Relaxed structures from a DFT study of the etch step (*Ge)GeCl3 + HCl(g) → *GeH + GeCl4(g) (HCl breaking the last Ge-Ge back bond; once the site has reacted with 2 HCl) on Ge(100)-(2×1), with one Cl on each dimer atom

They can include metastable forms and reference structures, such as a clean host or a free molecule. Learned potentials proposed many of the starting structures, and made any amorphous part.

A slab (Cl11Ge56H19), relaxed in r2SCAN+rVV10 with the first 32 atoms held:
86
Lattice="11.3135 0 0 0 11.3135 0 0 0 30" pbc="T T F"
H 3.676 0.848 6.005
H 9.331 0.846 6
H 4.809 1.98 6.005
H 10.467 1.982 6
H 0.846 3.674 6
H 6.505 3.676 6.005
H 1.982 4.811 6
H 7.637 4.809 6.005
H 3.674 6.503 6
H 9.333 6.505 6.005
H 4.811 7.639 6
H 10.465 7.637 6.005
H 0.848 9.333 6.005
H 6.503 9.331 6
H 1.98 10.465 6.005
H 7.639 10.467 6
Ge 2.828 0 6.937
Ge 8.485 0 6.937
Ge 0 2.828 6.937
Ge 5.657 2.828 6.937
Ge 2.828 5.657 6.937
Ge 8.485 5.657 6.937
Ge 0 8.485 6.937
Ge 5.657 8.485 6.937
Ge 1.414 1.414 8.351
Ge 7.071 1.414 8.351
Ge 4.243 4.243 8.351
Ge 9.899 4.243 8.351
Ge 1.414 7.071 8.351
Ge 7.071 7.071 8.351
Ge 4.243 9.899 8.351
Ge 9.899 9.899 8.351
Ge 0.039 5.629 9.744
Ge 5.652 0.022 9.764
Ge 11.298 0.02 9.755
Ge 8.501 2.807 9.758
Ge 2.814 2.853 9.771
Ge 5.63 5.67 9.76
Ge 2.842 8.454 9.754
Ge 8.475 8.489 9.752
Ge 7.083 4.257 11.1
Ge 9.94 7.057 11.075
Ge 1.42 9.897 11.085
Ge 9.926 1.44 11.235
Ge 4.244 1.47 11.166
Ge 4.203 7.032 11.246
Ge 7.042 9.896 11.175
Ge 1.417 4.244 11.256
Ge 8.563 5.618 12.44
Ge 0.028 8.462 12.466
Ge 2.814 11.309 12.473
Ge 5.696 2.905 12.572
Ge 5.622 8.481 12.606
Ge 8.483 11.293 12.582
Ge 0.025 2.848 12.733
Ge 2.782 5.646 12.782
Ge 7.14 7.02 13.804
Ge 7.051 1.398 13.936
Ge 9.905 9.82 13.901
Ge 1.451 1.314 14.04
Ge 4.14 9.889 13.968
Ge 9.867 4.298 14.085
Ge 1.307 7.138 14.12
Ge 4.203 4.129 14.178
H 6.342 5.9 14.473
Ge 5.227 0.37 15.171
Ge 8.874 8.022 15.169
Ge 0.402 10.768 15.21
Ge 3.405 2.066 15.315
Ge 8.118 3.085 15.287
Ge 10.646 6.284 15.318
Ge 2.232 9.077 15.303
H 7.029 4.142 15.499
Ge 4.647 5.403 16.298
Cl 5.236 7.487 16.381
Cl 0.201 3.043 16.643
H 1.194 3.87 16.759
Cl 2.603 5.561 17.039
Cl 8.496 2.294 17.246
Cl 8.362 8.646 17.155
Cl 5.784 11.087 17.156
Cl 11.088 11.11 17.232
Cl 2.522 8.986 17.432
Cl 3.202 2.14 17.464
Cl 10.811 6.161 17.469
Cl 5.775 4.515 17.88

A slab (Cl11Ge56H19), relaxed in r2SCAN+rVV10 with the first 32 atoms held:
86
Lattice="11.3135 0 0 0 11.3135 0 0 0 30" pbc="T T F"
H 3.676 0.848 6.005
H 9.331 0.846 6
H 4.809 1.98 6.005
H 10.467 1.982 6
H 0.846 3.674 6
H 6.505 3.676 6.005
H 1.982 4.811 6
H 7.637 4.809 6.005
H 3.674 6.503 6
H 9.333 6.505 6.005
H 4.811 7.639 6
H 10.465 7.637 6.005
H 0.848 9.333 6.005
H 6.503 9.331 6
H 1.98 10.465 6.005
H 7.639 10.467 6
Ge 2.828 0 6.937
Ge 8.485 0 6.937
Ge 0 2.828 6.937
Ge 5.657 2.828 6.937
Ge 2.828 5.657 6.937
Ge 8.485 5.657 6.937
Ge 0 8.485 6.937
Ge 5.657 8.485 6.937
Ge 1.414 1.414 8.351
Ge 7.071 1.414 8.351
Ge 4.243 4.243 8.351
Ge 9.899 4.243 8.351
Ge 1.414 7.071 8.351
Ge 7.071 7.071 8.351
Ge 4.243 9.899 8.351
Ge 9.899 9.899 8.351
Ge 8.467 8.498 9.745
Ge 5.653 0.028 9.762
Ge 11.286 0.018 9.753
Ge 8.483 2.812 9.763
Ge 2.83 2.853 9.766
Ge 0.047 5.63 9.752
Ge 5.633 5.666 9.771
Ge 2.853 8.442 9.752
Ge 7.051 4.234 11.135
Ge 9.917 7.055 11.062
Ge 1.417 9.883 11.056
Ge 9.882 1.417 11.23
Ge 4.261 1.48 11.172
Ge 7.038 9.906 11.172
Ge 1.473 4.262 11.256
Ge 4.238 7.053 11.264
Ge 8.523 5.64 12.438
Ge 0.015 8.458 12.435
Ge 2.821 11.293 12.42
Ge 0.02 2.848 12.626
Ge 5.645 8.521 12.638
Ge 8.44 11.275 12.632
Ge 5.687 2.883 12.658
Ge 2.867 5.657 12.82
Ge 1.422 1.315 13.893
Ge 7.155 7.046 13.866
Ge 9.895 9.78 13.904
Ge 9.883 4.281 13.96
Ge 4.131 9.938 13.99
Ge 7.004 1.349 14.059
Ge 1.311 7.124 14.056
Ge 4.276 4.165 14.308
H 6.272 6.019 14.576
Ge 0.368 10.827 15.15
Ge 8.241 3.055 15.246
Ge 8.965 7.955 15.232
Ge 2.155 9.106 15.197
Ge 5.071 0.444 15.312
Ge 3.203 2.164 15.3
Ge 10.732 6.166 15.276
H 7.16 4.119 15.45
Cl 5.277 8.046 16.172
Ge 5.15 4.808 16.659
H 4.252 8.4 16.933
Cl 2.176 2.409 17.179
Cl 9.027 2.538 17.166
Cl 8.603 8.664 17.225
Cl 11.132 11.188 17.189
Cl 11.167 5.703 17.328
Cl 5.605 11.082 17.288
Cl 2.406 8.913 17.379
Cl 6.924 5.739 17.49
Cl 5.451 2.881 17.59
Cl 3.422 5.628 17.642

A slab (Cl11Ge56H19), relaxed in r2SCAN+rVV10 with the first 32 atoms held:
86
Lattice="11.3135 0 0 0 11.3135 0 0 0 30" pbc="T T F"
H 3.676 0.848 6.005
H 9.331 0.846 6
H 4.809 1.98 6.005
H 10.467 1.982 6
H 0.846 3.674 6
H 6.505 3.676 6.005
H 1.982 4.811 6
H 7.637 4.809 6.005
H 3.674 6.503 6
H 9.333 6.505 6.005
H 4.811 7.639 6
H 10.465 7.637 6.005
H 0.848 9.333 6.005
H 6.503 9.331 6
H 1.98 10.465 6.005
H 7.639 10.467 6
Ge 2.828 0 6.937
Ge 8.485 0 6.937
Ge 0 2.828 6.937
Ge 5.657 2.828 6.937
Ge 2.828 5.657 6.937
Ge 8.485 5.657 6.937
Ge 0 8.485 6.937
Ge 5.657 8.485 6.937
Ge 1.414 1.414 8.351
Ge 7.071 1.414 8.351
Ge 4.243 4.243 8.351
Ge 9.899 4.243 8.351
Ge 1.414 7.071 8.351
Ge 7.071 7.071 8.351
Ge 4.243 9.899 8.351
Ge 9.899 9.899 8.351
Ge 11.298 0.019 9.761
Ge 2.817 2.843 9.757
Ge 8.509 2.803 9.762
Ge 0.015 5.639 9.769
Ge 5.631 5.681 9.757
Ge 2.843 8.47 9.762
Ge 8.473 8.496 9.751
Ge 5.675 11.306 9.768
Ge 4.244 1.435 11.121
Ge 7.054 4.231 11.079
Ge 9.884 7.065 11.113
Ge 1.408 9.901 11.106
Ge 9.91 1.407 11.249
Ge 1.421 4.22 11.231
Ge 4.223 7.063 11.242
Ge 7.093 9.901 11.215
Ge 2.817 0.02 12.487
Ge 5.628 2.905 12.523
Ge 8.443 5.641 12.472
Ge 11.298 8.488 12.487
Ge 0.022 2.817 12.712
Ge 2.856 5.6 12.713
Ge 5.679 8.492 12.651
Ge 8.499 11.292 12.7
Ge 7.002 1.47 13.946
Ge 9.841 4.31 13.969
Ge 7.097 7.008 13.985
Ge 1.354 7.092 13.969
Ge 4.205 9.952 13.963
Ge 1.486 1.349 14.076
Ge 4.412 4.31 14.14
Ge 9.966 9.829 14.065
H 6.144 6.012 14.753
Ge 5.15 0.515 15.226
Ge 2.375 8.929 15.203
Ge 3.413 2.344 15.291
Ge 8.286 3.011 15.304
Ge 10.796 6.159 15.259
Ge 8.986 7.922 15.293
Ge 0.604 10.703 15.338
H 7.413 3.868 16.229
Cl 9.514 1.757 16.58
Cl 3.007 8.318 17.167
Cl 5.752 11.24 17.232
Cl 11.294 5.564 17.263
Cl 8.466 8.414 17.317
Cl 2.91 2.704 17.351
Cl 0.354 10.889 17.465
Ge 7.206 2.096 19.071
Cl 8.167 4.045 19.252
Cl 8.486 0.596 19.953
Cl 5.414 2.203 20.312
H 5.742 4.418 21.368
Cl 5.744 5.553 21.971

A slab (Cl11Ge56H19, net moment 1 μB), relaxed in r2SCAN+rVV10 with the first 32 atoms held:
86
Lattice="11.3135 0 0 0 11.3135 0 0 0 30" pbc="T T F"
H 3.676 0.848 6.005
H 9.331 0.846 6
H 4.809 1.98 6.005
H 10.467 1.982 6
H 0.846 3.674 6
H 6.505 3.676 6.005
H 1.982 4.811 6
H 7.637 4.809 6.005
H 3.674 6.503 6
H 9.333 6.505 6.005
H 4.811 7.639 6
H 10.465 7.637 6.005
H 0.848 9.333 6.005
H 6.503 9.331 6
H 1.98 10.465 6.005
H 7.639 10.467 6
Ge 2.828 0 6.937
Ge 8.485 0 6.937
Ge 0 2.828 6.937
Ge 5.657 2.828 6.937
Ge 2.828 5.657 6.937
Ge 8.485 5.657 6.937
Ge 0 8.485 6.937
Ge 5.657 8.485 6.937
Ge 1.414 1.414 8.351
Ge 7.071 1.414 8.351
Ge 4.243 4.243 8.351
Ge 9.899 4.243 8.351
Ge 1.414 7.071 8.351
Ge 7.071 7.071 8.351
Ge 4.243 9.899 8.351
Ge 9.899 9.899 8.351
Ge 11.297 0.018 9.761
Ge 2.819 2.842 9.756
Ge 8.508 2.803 9.762
Ge 0.016 5.639 9.768
Ge 5.631 5.682 9.757
Ge 2.842 8.47 9.761
Ge 8.473 8.497 9.751
Ge 5.676 11.306 9.768
Ge 4.244 1.434 11.121
Ge 7.054 4.229 11.08
Ge 9.885 7.065 11.111
Ge 1.407 9.899 11.104
Ge 9.908 1.405 11.249
Ge 1.423 4.22 11.23
Ge 4.225 7.065 11.242
Ge 7.092 9.901 11.217
Ge 2.82 0.013 12.484
Ge 5.625 2.905 12.524
Ge 8.447 5.639 12.469
Ge 11.295 8.49 12.486
Ge 0.025 2.814 12.706
Ge 2.855 5.604 12.711
Ge 5.679 8.493 12.654
Ge 8.496 11.293 12.703
Ge 6.998 1.472 13.95
Ge 9.85 4.31 13.965
Ge 7.089 6.994 13.98
Ge 1.356 7.098 13.965
Ge 4.211 9.959 13.971
Ge 1.489 1.346 14.064
Ge 4.409 4.313 14.145
Ge 9.958 9.822 14.068
H 6.124 5.982 14.716
Ge 5.151 0.522 15.241
Ge 2.377 8.933 15.203
Ge 3.403 2.344 15.289
Ge 8.293 3.015 15.296
Ge 10.803 6.162 15.253
Ge 8.976 7.909 15.295
Ge 0.6 10.702 15.331
H 7.433 3.868 16.24
Cl 9.526 1.751 16.572
Cl 3 8.335 17.173
Cl 5.76 11.278 17.249
Cl 2.803 2.666 17.333
Cl 0.022 5.578 17.254
Cl 8.453 8.389 17.323
Cl 0.343 10.874 17.463
Cl 5.339 5.438 17.579
H 5.147 4.542 18.493
Ge 7.413 2.311 19.02
Cl 8.627 4.062 19.363
Cl 8.287 0.623 20.016
Cl 5.487 2.714 19.97

A slab (Cl7Ge55H19), relaxed in r2SCAN+rVV10 with the first 32 atoms held:
81
Lattice="11.3135 0 0 0 11.3135 0 0 0 30" pbc="T T F"
H 3.676 0.848 6.005
H 9.331 0.846 6
H 4.809 1.98 6.005
H 10.467 1.982 6
H 0.846 3.674 6
H 6.505 3.676 6.005
H 1.982 4.811 6
H 7.637 4.809 6.005
H 3.674 6.503 6
H 9.333 6.505 6.005
H 4.811 7.639 6
H 10.465 7.637 6.005
H 0.848 9.333 6.005
H 6.503 9.331 6
H 1.98 10.465 6.005
H 7.639 10.467 6
Ge 2.828 0 6.937
Ge 8.485 0 6.937
Ge 0 2.828 6.937
Ge 5.657 2.828 6.937
Ge 2.828 5.657 6.937
Ge 8.485 5.657 6.937
Ge 0 8.485 6.937
Ge 5.657 8.485 6.937
Ge 1.414 1.414 8.351
Ge 7.071 1.414 8.351
Ge 4.243 4.243 8.351
Ge 9.899 4.243 8.351
Ge 1.414 7.071 8.351
Ge 7.071 7.071 8.351
Ge 4.243 9.899 8.351
Ge 9.899 9.899 8.351
Ge 11.295 0.019 9.758
Ge 2.817 2.84 9.752
Ge 8.509 2.805 9.759
Ge 0.006 5.641 9.764
Ge 5.633 5.68 9.751
Ge 2.849 8.465 9.759
Ge 8.472 8.498 9.752
Ge 5.673 11.308 9.764
Ge 4.249 1.434 11.122
Ge 7.067 4.246 11.078
Ge 9.88 7.065 11.121
Ge 1.415 9.899 11.094
Ge 9.903 1.41 11.249
Ge 1.405 4.222 11.215
Ge 4.245 7.068 11.243
Ge 7.091 9.909 11.216
Ge 2.821 0.007 12.476
Ge 5.675 2.867 12.491
Ge 8.446 5.639 12.49
Ge 11.307 8.494 12.475
Ge 0.013 2.817 12.701
Ge 2.809 5.626 12.654
Ge 5.687 8.505 12.654
Ge 8.497 11.302 12.701
Ge 7.009 1.47 13.984
Ge 4.223 4.141 13.987
Ge 9.844 4.304 13.982
Ge 1.355 7.101 13.966
Ge 7.172 7.09 13.986
Ge 4.213 9.959 13.967
Ge 1.454 1.314 14.054
Ge 10 9.86 14.053
H 5.057 4.962 14.975
H 6.352 6.256 14.974
Ge 5.138 0.516 15.245
Ge 10.798 6.175 15.244
Ge 2.384 8.93 15.194
Ge 3.33 2.273 15.257
Ge 8.299 3.016 15.339
Ge 9.041 7.984 15.255
Ge 0.611 10.703 15.316
H 7.416 3.898 16.231
Cl 9.517 1.8 16.645
Cl 2.999 8.315 17.167
Cl 5.699 0.028 17.266
Cl 2.875 2.854 17.281
Cl 11.285 5.616 17.266
Cl 8.46 8.439 17.279
Cl 0.396 10.919 17.449
